Relaxed structures: Pm-3n W(100) on Fm-3m SrTe(100)

4 cells of W(100) on 5 of SrTe(100), with [001] along [01-3]; the film is strained by +4.8% and +4.8% in the plane and −2.4% along its normal. The learned potential PET-MAD placed the film on the substrate, for up to three pairs of terminations. DFT then relaxed up to 6 Å on each side of the interface, with the rest of the substrate held and the rest of the film rigid, and the same atoms of each slab alone.

The interface (Sr30Te30W80), relaxed in r2SCAN+rVV10:
140
Lattice="4.723 9.446 0 -9.446 4.723 0 0 0 43.2" pbc="T T F"
Te -9.442 4.727 6.523
Te -4.719 4.727 6.523
Te 0.004 4.727 6.523
Te -4.719 9.45 6.523
Te 0.004 9.45 6.523
Sr -2.355 2.364 6.65
Sr -7.078 7.087 6.65
Sr -2.355 7.087 6.65
Sr 2.368 7.087 6.65
Sr -2.355 11.81 6.65
Te -2.358 2.365 9.908
Sr -9.439 4.728 9.865
Sr -4.716 4.728 9.865
Sr 0.007 4.728 9.865
Te -7.081 7.089 9.908
Te -2.358 7.089 9.908
Te 2.365 7.089 9.908
Sr -4.716 9.45 9.865
Sr 0.007 9.45 9.865
Te -2.358 11.812 9.908
Te 0 0 13.215
Sr -2.361 2.361 13.215
Te -4.723 4.723 13.215
Te 0 4.723 13.215
Sr -7.085 7.085 13.215
Sr -2.361 7.085 13.215
Sr 2.361 7.085 13.215
Te -4.723 9.446 13.215
Te 0 9.446 13.215
Sr -2.362 11.808 13.215
Sr 0 0 16.555
Te -2.361 2.361 16.555
Sr -4.723 4.723 16.555
Sr 0 4.723 16.555
Te -7.085 7.085 16.555
Te -2.361 7.085 16.555
Te 2.361 7.085 16.555
Sr -4.723 9.446 16.555
Sr 0 9.446 16.555
Te -2.362 11.808 16.555
Te -4.686 4.716 19.838
Te -0.025 4.755 19.849
Te -4.746 9.432 19.824
Sr -2.331 2.336 19.903
Sr -7.146 7.033 19.871
Sr -2.351 7.133 19.909
Sr 2.355 7.066 19.876
Te 0.038 9.432 19.917
Sr -2.337 11.782 19.921
Te -4.751 14.095 19.896
Sr -4.867 9.196 23.042
Sr -4.78 4.843 23.075
Sr -0.154 4.842 23.114
Te -7.337 6.965 23.085
Te -2.2 2.394 23.31
Sr 0.208 9.677 23.297
Te -2.226 11.738 23.294
Sr -4.682 13.839 23.29
Te 2.413 6.857 23.503
Te -2.32 7.299 23.462
W -3.103 3.436 25.838
W -7.727 5.973 25.808
W -1.365 1.215 25.931
W -6.116 3.481 25.909
W -0.833 8.147 25.905
W -2.649 10.598 25.931
W -5.5 10.688 25.877
W 1.075 5.923 26.031
W -3.644 8.213 25.958
W 2.125 8.336 25.974
W -0.038 3.462 26.105
W -4.829 5.788 26.159
W -1.92 5.726 26.785
W -6.526 8.35 26.789
W 0.357 10.518 26.783
W -4.257 13.172 26.776
W -1.927 11.803 28.222
W 0.47 1.775 28.286
W -1.988 2.898 28.254
W -4.3 4.09 28.294
W 0.458 4.703 28.287
W -6.657 5.322 28.278
W 2.869 6.487 28.255
W -4.25 7.085 28.284
W 0.454 7.642 28.302
W -1.894 8.817 28.25
W 2.806 9.445 28.263
W -4.245 10.054 28.283
W -1.919 5.853 29.373
W -6.631 8.249 29.378
W 0.428 10.599 29.377
W -4.269 12.976 29.367
W -1.326 1.15 30.681
W -6.049 3.511 30.681
W -3.094 3.515 30.681
W -0.138 3.516 30.68
W -7.817 5.877 30.681
W -4.861 5.878 30.68
W 1.036 5.873 30.681
W -3.688 8.234 30.681
W -0.732 8.238 30.681
W 2.223 8.239 30.68
W -5.455 10.6 30.681
W -2.5 10.601 30.68
W -1.909 5.873 31.899
W -6.632 8.234 31.899
W 0.453 10.596 31.899
W -4.27 12.957 31.899
W 0.467 1.737 33.136
W -1.922 2.93 33.136
W -4.256 4.099 33.136
W 0.452 4.698 33.138
W -6.645 5.291 33.136
W 2.829 6.46 33.136
W -4.271 7.059 33.138
W 0.439 7.653 33.136
W -1.894 8.822 33.136
W 2.813 9.421 33.138
W -4.284 10.014 33.136
W -1.91 11.782 33.138
W -1.914 5.876 34.383
W -6.637 8.238 34.383
W 0.448 10.599 34.383
W -4.275 12.961 34.383
W -1.317 1.161 35.489
W -6.04 3.522 35.489
W -0.14 3.507 35.487
W -4.863 5.869 35.487
W 1.044 5.884 35.489
W -3.679 8.245 35.489
W 2.222 8.23 35.487
W -2.501 10.592 35.487
W -3.089 3.518 35.701
W -7.812 5.88 35.701
W -0.728 8.241 35.701
W -5.451 10.603 35.701
W -1.908 5.884 36.696
W -6.631 8.245 36.696
W 0.453 10.607 36.696
W -4.27 12.968 36.696

The strained slab of Pm-3n W(100) alone (W80), relaxed in r2SCAN+rVV10:
80
Lattice="4.723 9.446 0 -9.446 4.723 0 0 0 24" pbc="T T F"
W -3.096 3.487 6.565
W -7.819 5.848 6.565
W -0.735 8.21 6.565
W -5.458 10.571 6.565
W -1.316 1.148 6.671
W -6.039 3.509 6.671
W -0.153 3.469 6.666
W -4.876 5.83 6.666
W 1.046 5.871 6.671
W -3.677 8.232 6.671
W 2.208 8.191 6.666
W -2.514 10.553 6.666
W -1.919 5.842 7.457
W -6.642 8.203 7.457
W 0.442 10.565 7.457
W -4.281 12.926 7.457
W 0.466 1.704 8.941
W -1.935 2.903 8.942
W -4.258 4.065 8.941
W 0.445 4.665 8.924
W -6.658 5.264 8.942
W 2.827 6.426 8.941
W -4.278 7.026 8.924
W 0.427 7.626 8.942
W -1.896 8.788 8.941
W 2.807 9.388 8.924
W -4.296 9.987 8.942
W -1.916 11.749 8.924
W -1.915 5.847 10.057
W -6.638 8.209 10.057
W 0.446 10.57 10.057
W -4.277 12.932 10.057
W -1.329 1.121 11.347
W -6.053 3.482 11.347
W -3.097 3.486 11.347
W -0.142 3.487 11.346
W -7.82 5.848 11.347
W -4.865 5.849 11.346
W 1.032 5.844 11.347
W -3.691 8.205 11.347
W -0.736 8.209 11.347
W 2.22 8.21 11.346
W -5.459 10.571 11.347
W -2.503 10.572 11.346
W -1.912 5.843 12.566
W -6.635 8.205 12.566
W 0.449 10.566 12.566
W -4.274 12.928 12.566
W 0.464 1.708 13.802
W -1.926 2.901 13.803
W -4.259 4.069 13.802
W 0.448 4.669 13.804
W -6.649 5.262 13.803
W 2.825 6.431 13.802
W -4.275 7.03 13.804
W 0.436 7.623 13.803
W -1.898 8.792 13.802
W 2.81 9.392 13.804
W -4.287 9.985 13.803
W -1.913 11.753 13.804
W -1.917 5.847 15.05
W -6.64 8.208 15.05
W 0.444 10.57 15.05
W -4.279 12.931 15.05
W -1.321 1.132 16.155
W -6.044 3.493 16.155
W -0.143 3.478 16.153
W -4.866 5.839 16.153
W 1.041 5.855 16.155
W -3.682 8.216 16.155
W 2.218 8.201 16.153
W -2.505 10.562 16.153
W -3.093 3.489 16.367
W -7.816 5.85 16.367
W -0.731 8.212 16.367
W -5.454 10.573 16.367
W -1.912 5.854 17.362
W -6.635 8.216 17.362
W 0.45 10.577 17.362
W -4.273 12.939 17.362

The interface (Sr30Te30W80), relaxed in r2SCAN+rVV10:
140
Lattice="4.723 9.446 0 -9.446 4.723 0 0 0 43.2" pbc="T T F"
Te -9.442 4.727 6.816
Te -4.719 4.727 6.816
Te 0.004 4.727 6.816
Te -4.719 9.45 6.816
Te 0.004 9.45 6.816
Sr -2.355 2.364 6.942
Sr -7.078 7.087 6.942
Sr -2.355 7.087 6.942
Sr 2.368 7.087 6.942
Sr -2.355 11.81 6.942
Te -2.358 2.365 10.201
Sr -9.439 4.728 10.158
Sr -4.716 4.728 10.158
Sr 0.007 4.728 10.158
Te -7.081 7.089 10.201
Te -2.358 7.089 10.201
Te 2.365 7.089 10.201
Sr -4.716 9.45 10.158
Sr 0.007 9.45 10.158
Te -2.358 11.812 10.201
Te 0 0 13.508
Sr -2.361 2.361 13.508
Te -4.723 4.723 13.508
Te 0 4.723 13.508
Sr -7.085 7.085 13.508
Sr -2.361 7.085 13.508
Sr 2.361 7.085 13.508
Te -4.723 9.446 13.508
Te 0 9.446 13.508
Sr -2.362 11.808 13.508
Sr 0 0 16.848
Te -2.361 2.361 16.848
Sr -4.723 4.723 16.848
Sr 0 4.723 16.848
Te -7.085 7.085 16.848
Te -2.361 7.085 16.848
Te 2.361 7.085 16.848
Sr -4.723 9.446 16.848
Sr 0 9.446 16.848
Te -2.362 11.808 16.848
Sr -7.106 7.094 19.961
Sr -2.398 2.381 20.087
Te -4.772 4.732 20.176
Te 0.004 4.799 20.199
Sr -2.414 7.049 20.194
Sr 2.422 7.107 20.191
Te -4.704 9.455 20.22
Te -0.021 0.021 20.259
Te -0.007 9.367 20.32
Sr -2.358 11.791 20.288
Te -7.023 7.202 22.989
Te -2.596 2.763 23.219
Sr 0.425 4.895 23.578
Sr -0.241 0.722 23.723
Sr -5.202 4.66 23.74
Sr -4.611 9.28 23.692
Te -2.247 11.423 23.676
Sr -0.095 8.917 23.775
Te 2.813 7.217 24.16
Te -2.53 6.788 24.29
W 1.004 11.091 25.528
W -2.127 4.315 25.608
W -6.86 7.349 25.695
W -4.112 12.344 25.653
W -1.852 11.014 26.598
W 0.375 3.838 26.715
W -4.353 6.385 26.693
W 2.8 8.604 26.707
W 2.748 5.601 26.75
W -6.705 4.534 26.89
W -8.948 5.619 26.908
W -2.018 8.092 26.885
W -4.388 9.206 26.957
W -1.826 2.05 27.096
W -4.319 3.485 27.062
W 0.397 6.769 27.062
W 0.417 9.762 27.734
W -1.941 5.057 27.958
W -4.28 12.127 28.018
W -6.669 7.453 28.082
W -3.701 7.434 29.232
W -0.765 7.456 29.243
W 2.232 7.461 29.208
W -2.494 9.818 29.234
W -1.331 12.138 29.24
W -3.106 2.725 29.328
W -0.129 2.752 29.293
W -7.824 5.067 29.268
W -4.87 5.126 29.289
W 1.025 5.088 29.268
W -5.496 9.814 29.251
W 3.378 9.788 29.298
W 0.434 9.789 30.398
W -1.913 5.101 30.483
W -6.659 7.434 30.538
W -4.289 12.166 30.518
W 0.447 0.944 31.695
W -1.922 2.127 31.695
W -4.276 3.306 31.695
W 0.445 3.896 31.697
W -6.645 4.488 31.695
W 2.808 5.667 31.695
W -4.278 6.258 31.697
W 0.44 6.85 31.695
W -1.915 8.029 31.695
W 2.806 8.619 31.697
W -4.283 9.211 31.695
W -1.917 10.981 31.697
W -1.918 5.079 32.992
W -6.641 7.44 32.992
W 0.444 9.802 32.992
W -4.279 12.163 32.992
W -3.099 2.719 34.111
W -0.143 2.725 34.092
W -7.822 5.08 34.111
W -4.867 5.086 34.092
W 1.029 5.069 34.092
W -3.694 7.431 34.092
W -0.738 7.442 34.111
W 2.218 7.448 34.092
W -5.461 9.803 34.111
W -2.505 9.809 34.092
W 3.39 9.792 34.092
W -1.333 12.154 34.092
W -1.914 5.078 35.593
W -6.637 7.44 35.593
W 0.448 9.801 35.593
W -4.275 12.163 35.593
W 0.468 0.937 36.357
W -1.925 2.132 36.351
W -4.255 3.299 36.357
W 0.447 3.903 36.401
W -6.648 4.493 36.351
W 2.83 5.66 36.357
W -4.276 6.264 36.401
W 0.437 6.855 36.351
W -1.893 8.022 36.357
W 2.809 8.626 36.401
W -4.286 9.216 36.351
W -1.914 10.988 36.401

The strained slab of Pm-3n W(100) alone (W80), relaxed in r2SCAN+rVV10:
80
Lattice="4.723 9.446 0 -9.446 4.723 0 0 0 24" pbc="T T F"
W -2.106 5.182 6.628
W -6.821 7.546 6.629
W 0.263 9.901 6.629
W -4.465 12.258 6.629
W 0.399 3.935 7.672
W -4.326 6.296 7.672
W 2.759 8.658 7.671
W -1.964 11.019 7.672
W 0.388 0.988 7.789
W -1.95 2.156 7.833
W -4.333 3.35 7.788
W -6.673 4.518 7.833
W 2.758 5.708 7.786
W 0.419 6.877 7.834
W -1.967 8.069 7.787
W -4.305 9.238 7.834
W -1.95 5.11 8.954
W -6.674 7.471 8.955
W 0.411 9.832 8.955
W -4.311 12.195 8.955
W -3.143 2.754 10.204
W -0.179 2.756 10.176
W -7.866 5.115 10.204
W -4.902 5.117 10.176
W 0.995 5.104 10.176
W -3.728 7.466 10.177
W -0.781 7.477 10.204
W 2.182 7.479 10.175
W -5.504 9.838 10.204
W -2.541 9.841 10.176
W 3.357 9.828 10.177
W -1.366 12.189 10.176
W -1.946 5.108 11.473
W -6.669 7.469 11.473
W 0.415 9.831 11.473
W -4.308 12.192 11.473
W 0.419 0.975 12.64
W -1.95 2.157 12.64
W -4.304 3.336 12.64
W 0.417 3.926 12.642
W -6.673 4.519 12.64
W 2.78 5.698 12.64
W -4.306 6.288 12.642
W 0.412 6.88 12.64
W -1.943 8.059 12.64
W 2.778 8.649 12.642
W -4.311 9.242 12.64
W -1.945 11.011 12.642
W -1.946 5.109 13.938
W -6.669 7.47 13.938
W 0.416 9.832 13.938
W -4.307 12.193 13.938
W -0.171 2.755 15.037
W -4.894 5.117 15.037
W 1.001 5.099 15.038
W -3.722 7.461 15.038
W 2.19 7.478 15.037
W -2.533 9.84 15.037
W 3.362 9.822 15.038
W -1.361 12.184 15.038
W -3.127 2.749 15.056
W -7.85 5.11 15.056
W -0.766 7.472 15.056
W -5.489 9.833 15.056
W -1.942 5.108 16.539
W -6.665 7.47 16.539
W 0.42 9.831 16.539
W -4.303 12.193 16.539
W 0.441 0.967 17.302
W -1.952 2.162 17.297
W -4.282 3.329 17.302
W 0.419 3.933 17.346
W -6.675 4.523 17.297
W 2.802 5.69 17.302
W -4.304 6.295 17.346
W 0.409 6.885 17.297
W -1.921 8.052 17.302
W 2.781 8.656 17.346
W -4.314 9.246 17.297
W -1.942 11.018 17.346
